Relaxed structures: P4/nmm PrOBr(001) on F-43m CdTe(100)

5 cells of PrOBr(001) on 4 of CdTe(100), with [2-10] along [01-1]; the film is strained by +0.6% and +0.6% in the plane and −0.7% along its normal. The learned potential PET-MAD placed the film on the substrate, for up to three pairs of terminations. DFT then relaxed up to 6 Å on each side of the interface, with the rest of the substrate held and the rest of the film rigid, and the same atoms of each slab alone.

The interface (30 Br, 28 Cd, 30 O, 30 Pr and 28 Te atoms), relaxed in r2SCAN+rVV10:
146
Lattice="0 9.2304 0 -9.2304 0 0 0 0 57.6" pbc="T T F"
Cd -6.926 2.304 7.076
Te -4.296 2.308 7.107
Te -0.323 2.311 7.112
Te -8.912 6.923 7.107
Te -4.938 6.926 7.112
Cd -2.311 6.919 7.076
Cd -4.615 0.003 8.791
Cd 0 0.001 8.788
Cd -4.615 4.616 8.788
Cd 0 4.618 8.791
Te -6.925 0.015 10.438
Te -6.922 4.602 10.438
Te -2.309 4.63 10.438
Te -2.307 9.217 10.438
Cd -6.923 2.308 12.063
Cd -2.308 2.308 12.063
Cd -6.923 6.923 12.063
Cd -2.308 6.923 12.063
Te -4.615 2.308 13.695
Te 0 2.308 13.695
Te -4.615 6.923 13.695
Te 0 6.923 13.695
Cd -4.615 0 15.327
Cd 0 0 15.327
Cd -4.615 4.615 15.327
Cd 0 4.615 15.327
Te -6.923 0 16.958
Te -2.308 0 16.958
Te -6.923 4.615 16.958
Te -2.308 4.615 16.958
Cd -6.923 2.308 18.59
Cd -2.308 2.308 18.59
Cd -6.923 6.923 18.59
Cd -2.308 6.923 18.59
Te -4.615 2.308 20.222
Te 0 2.308 20.222
Te -4.615 6.923 20.222
Te 0 6.923 20.222
Cd -4.615 0 21.854
Cd 0 0 21.854
Cd -4.615 4.615 21.854
Cd 0 4.615 21.854
Te -2.326 0.006 23.485
Te -6.902 0.053 23.465
Te -6.933 4.598 23.472
Te -2.294 4.557 23.486
Cd -6.94 6.951 25.042
Cd -2.371 6.893 25.076
Cd -6.847 2.325 25.17
Cd -2.262 2.272 25.196
Te -0.033 7.203 26.689
Te -9.145 1.918 26.837
Te -4.685 6.636 26.752
Te -4.559 2.692 26.874
Cd -9.131 4.57 26.946
Cd -4.694 0.041 27.097
Br -5.485 0.255 30.215
Br -7.361 4.065 30.203
Br -1.829 2.154 30.277
Br -3.555 5.839 30.302
Br -9.176 7.735 30.353
Pr -8.266 1.241 31.835
Pr -4.54 3.095 31.825
Pr -6.404 6.776 31.845
Pr -0.867 4.94 31.863
Pr -2.699 8.619 31.863
O -0.863 0.326 33.035
O -3.641 1.243 33.009
O -6.401 2.165 32.977
O -9.17 3.085 33.013
O -2.713 4.007 33.03
O -5.478 4.928 33.004
O -8.239 5.853 33.028
O -1.784 6.78 33.048
O -4.559 7.704 33.016
O -7.319 8.634 33.013
Pr -5.482 0.325 34.188
Pr -1.791 2.166 34.2
Pr -7.319 4.002 34.187
Pr -3.638 5.856 34.199
Pr -9.161 7.706 34.201
Br -8.247 1.242 35.678
Br -4.555 3.088 35.678
Br -0.863 4.934 35.678
Br -6.401 6.78 35.678
Br -2.709 8.626 35.678
Br -5.479 0.318 37.671
Br -1.787 2.164 37.671
Br -7.325 4.01 37.671
Br -3.633 5.856 37.671
Br -9.171 7.702 37.671
Pr -8.248 1.241 39.157
Pr -4.556 3.087 39.157
Pr -0.864 4.933 39.157
Pr -6.402 6.78 39.157
Pr -2.71 8.626 39.157
O -0.865 0.319 40.331
O -3.632 1.241 40.333
O -6.403 2.165 40.331
O -9.17 3.087 40.333
O -2.711 4.011 40.331
O -5.478 4.933 40.333
O -8.249 5.857 40.331
O -1.786 6.779 40.333
O -4.557 7.703 40.331
O -7.324 8.625 40.333
Pr -5.478 0.32 41.506
Pr -1.786 2.166 41.506
Pr -7.324 4.012 41.506
Pr -3.632 5.859 41.506
Pr -9.17 7.705 41.506
Br -8.247 1.242 42.992
Br -4.555 3.088 42.992
Br -0.863 4.934 42.992
Br -6.401 6.78 42.992
Br -2.709 8.626 42.992
Br -5.479 0.318 44.985
Br -1.787 2.164 44.985
Br -7.325 4.01 44.985
Br -3.633 5.856 44.985
Br -9.171 7.702 44.985
Pr -8.248 1.243 46.484
Pr -4.556 3.089 46.484
Pr -0.864 4.935 46.484
Pr -6.402 6.781 46.484
Pr -2.71 8.627 46.484
O -0.86 0.319 47.691
O -3.628 1.241 47.693
O -6.398 2.165 47.691
O -9.167 3.087 47.693
O -2.706 4.011 47.691
O -5.474 4.933 47.693
O -8.245 5.857 47.691
O -1.782 6.779 47.693
O -4.552 7.703 47.691
O -7.321 8.625 47.693
Pr -5.477 0.318 48.893
Pr -1.785 2.164 48.893
Pr -7.324 4.01 48.893
Pr -3.631 5.856 48.893
Pr -9.17 7.702 48.893
Br -8.248 1.24 50.489
Br -4.556 3.086 50.489
Br -0.864 4.932 50.489
Br -6.402 6.778 50.489
Br -2.71 8.624 50.489

The strained slab of P4/nmm PrOBr(001) alone (30 Br, 30 O and 30 Pr atoms), relaxed in r2SCAN+rVV10:
90
Lattice="0 9.2304 0 -9.2304 0 0 0 0 33.6" pbc="T T F"
Br -5.472 0.315 6.713
Br -1.78 2.16 6.714
Br -7.318 4.006 6.714
Br -3.626 5.853 6.713
Br -9.165 7.699 6.713
Pr -8.241 1.239 8.307
Pr -4.549 3.085 8.307
Pr -0.856 4.931 8.307
Pr -6.394 6.777 8.307
Pr -2.702 8.623 8.307
O -0.857 0.315 9.48
O -3.626 1.238 9.48
O -6.395 2.162 9.48
O -9.164 3.084 9.48
O -2.703 4.008 9.48
O -5.472 4.931 9.48
O -8.241 5.854 9.48
O -1.78 6.777 9.48
O -4.549 7.7 9.48
O -7.318 8.623 9.48
Pr -5.472 0.316 10.657
Pr -1.78 2.162 10.657
Pr -7.318 4.008 10.658
Pr -3.626 5.854 10.658
Pr -9.164 7.7 10.658
Br -8.241 1.238 12.147
Br -4.549 3.084 12.147
Br -0.857 4.93 12.147
Br -6.395 6.776 12.147
Br -2.703 8.622 12.147
Br -5.473 0.314 14.14
Br -1.781 2.16 14.14
Br -7.319 4.006 14.14
Br -3.627 5.852 14.14
Br -9.165 7.699 14.14
Pr -8.242 1.238 15.626
Pr -4.55 3.084 15.626
Pr -0.858 4.93 15.626
Pr -6.396 6.776 15.626
Pr -2.704 8.622 15.626
O -0.859 0.315 16.801
O -3.626 1.237 16.802
O -6.397 2.162 16.801
O -9.164 3.084 16.802
O -2.705 4.008 16.801
O -5.472 4.93 16.802
O -8.244 5.854 16.801
O -1.78 6.776 16.802
O -4.551 7.7 16.801
O -7.318 8.622 16.802
Pr -5.472 0.317 17.976
Pr -1.78 2.163 17.976
Pr -7.318 4.009 17.976
Pr -3.626 5.855 17.976
Pr -9.164 7.701 17.976
Br -8.241 1.238 19.462
Br -4.549 3.084 19.462
Br -0.857 4.93 19.462
Br -6.395 6.776 19.462
Br -2.703 8.622 19.462
Br -5.473 0.314 21.455
Br -1.781 2.16 21.455
Br -7.319 4.006 21.455
Br -3.627 5.852 21.455
Br -9.165 7.699 21.455
Pr -8.243 1.239 22.953
Pr -4.551 3.085 22.953
Pr -0.858 4.931 22.953
Pr -6.397 6.778 22.953
Pr -2.704 8.624 22.953
O -0.854 0.315 24.161
O -3.623 1.237 24.162
O -6.393 2.161 24.161
O -9.161 3.083 24.162
O -2.701 4.007 24.161
O -5.469 4.929 24.162
O -8.239 5.853 24.161
O -1.776 6.775 24.162
O -4.547 7.7 24.161
O -7.315 8.621 24.162
Pr -5.472 0.314 25.363
Pr -1.78 2.16 25.363
Pr -7.318 4.007 25.363
Pr -3.626 5.853 25.363
Pr -9.164 7.699 25.363
Br -8.242 1.236 26.958
Br -4.55 3.082 26.958
Br -0.858 4.928 26.958
Br -6.396 6.774 26.958
Br -2.704 8.62 26.958

The interface (30 Br, 28 Cd, 30 O, 30 Pr and 28 Te atoms), relaxed in r2SCAN+rVV10:
146
Lattice="0 9.2304 0 -9.2304 0 0 0 0 60.48" pbc="T T F"
Te -0.024 2.299 7.37
Te -4.64 6.915 7.37
Cd -9.229 0.595 9.441
Cd -9.217 4.02 9.431
Cd -4.614 5.21 9.441
Cd -4.602 8.635 9.431
Te -6.919 0.006 10.955
Te -2.306 0.007 10.966
Te -6.921 4.622 10.966
Te -2.304 4.622 10.955
Cd -6.899 2.311 12.61
Cd -2.329 2.32 12.612
Cd -6.945 6.935 12.612
Cd -2.283 6.926 12.61
Te -4.615 2.308 14.232
Te 0 2.308 14.232
Te -4.615 6.923 14.232
Te 0 6.923 14.232
Cd -4.615 0 15.864
Cd 0 0 15.864
Cd -4.615 4.615 15.864
Cd 0 4.615 15.864
Te -6.923 0 17.496
Te -2.308 0 17.496
Te -6.923 4.615 17.496
Te -2.308 4.615 17.496
Cd -6.923 2.308 19.127
Cd -2.308 2.308 19.127
Cd -6.923 6.923 19.127
Cd -2.308 6.923 19.127
Te -4.615 2.308 20.759
Te 0 2.308 20.759
Te -4.615 6.923 20.759
Te 0 6.923 20.759
Cd -4.615 0 22.391
Cd 0 0 22.391
Cd -4.615 4.615 22.391
Cd 0 4.615 22.391
Te -6.923 0 24.023
Te -2.308 0 24.023
Te -6.923 4.615 24.023
Te -2.308 4.615 24.023
Cd -6.853 6.912 25.586
Cd -2.395 6.934 25.583
Cd -6.911 2.33 25.724
Cd -2.327 2.284 25.725
Te -0.01 6.913 26.994
Te -4.622 6.911 27.227
Te -4.622 2.292 27.544
Te -0.003 2.302 27.468
Cd -0.356 4.778 28.823
Cd -8.887 9.053 28.812
Cd -3.942 4.701 28.925
Cd -5.311 9.112 28.929
Te -2.117 5.93 30.51
Te -7.144 7.871 30.499
Br -6.439 1.507 32.828
Br -2.853 3.027 32.825
Br -8.279 4.949 32.786
Br -1.007 8.816 32.788
Br -4.647 6.878 32.889
Pr -1.885 5.947 34.343
Pr -7.408 7.812 34.344
Pr -3.719 0.435 34.426
Pr -0.031 2.264 34.408
Pr -5.574 4.095 34.427
O -8.332 0.411 35.545
O -0.961 4.118 35.543
O -0.032 6.88 35.506
O -1.869 1.342 35.599
O -4.646 2.264 35.616
O -7.424 3.188 35.599
O -3.71 5.03 35.559
O -6.504 5.968 35.559
O -2.789 7.792 35.557
O -5.583 8.73 35.559
Pr -8.348 5.05 36.728
Pr -4.646 6.88 36.724
Pr -0.945 8.71 36.727
Pr -6.5 1.333 36.76
Pr -2.793 3.197 36.76
Br -3.723 0.419 38.226
Br -0.031 2.265 38.226
Br -5.569 4.111 38.226
Br -1.877 5.957 38.226
Br -7.415 7.803 38.226
Br -6.493 1.341 40.219
Br -2.801 3.187 40.219
Br -8.339 5.033 40.219
Br -4.647 6.879 40.219
Br -0.955 8.725 40.219
Pr -3.724 0.418 41.705
Pr -0.032 2.264 41.705
Pr -5.57 4.11 41.705
Pr -1.878 5.956 41.705
Pr -7.416 7.803 41.705
O -8.338 0.418 42.881
O -1.879 1.342 42.88
O -4.646 2.264 42.881
O -7.418 3.188 42.88
O -0.954 4.11 42.881
O -3.725 5.034 42.88
O -6.492 5.956 42.881
O -0.033 6.88 42.88
O -2.8 7.802 42.881
O -5.572 8.726 42.88
Pr -6.492 1.343 44.054
Pr -2.8 3.189 44.054
Pr -8.338 5.035 44.054
Pr -4.646 6.881 44.054
Pr -0.954 8.728 44.054
Br -3.723 0.419 45.54
Br -0.031 2.265 45.54
Br -5.569 4.111 45.54
Br -1.877 5.957 45.54
Br -7.415 7.803 45.54
Br -6.493 1.341 47.534
Br -2.801 3.187 47.534
Br -8.339 5.033 47.534
Br -4.647 6.879 47.534
Br -0.955 8.725 47.534
Pr -3.725 0.42 49.032
Pr -0.033 2.266 49.032
Pr -5.571 4.112 49.032
Pr -1.879 5.958 49.032
Pr -7.417 7.804 49.032
O -8.335 0.418 50.241
O -1.875 1.342 50.24
O -4.643 2.264 50.241
O -7.413 3.188 50.24
O -0.951 4.11 50.241
O -3.721 5.034 50.24
O -6.489 5.956 50.241
O -0.029 6.88 50.24
O -2.797 7.802 50.241
O -5.567 8.726 50.24
Pr -6.492 1.341 51.442
Pr -2.8 3.187 51.442
Pr -8.338 5.033 51.442
Pr -4.646 6.879 51.442
Pr -0.954 8.725 51.442
Br -3.724 0.417 53.037
Br -0.032 2.263 53.037
Br -5.57 4.109 53.037
Br -1.878 5.955 53.037
Br -7.417 7.801 53.037
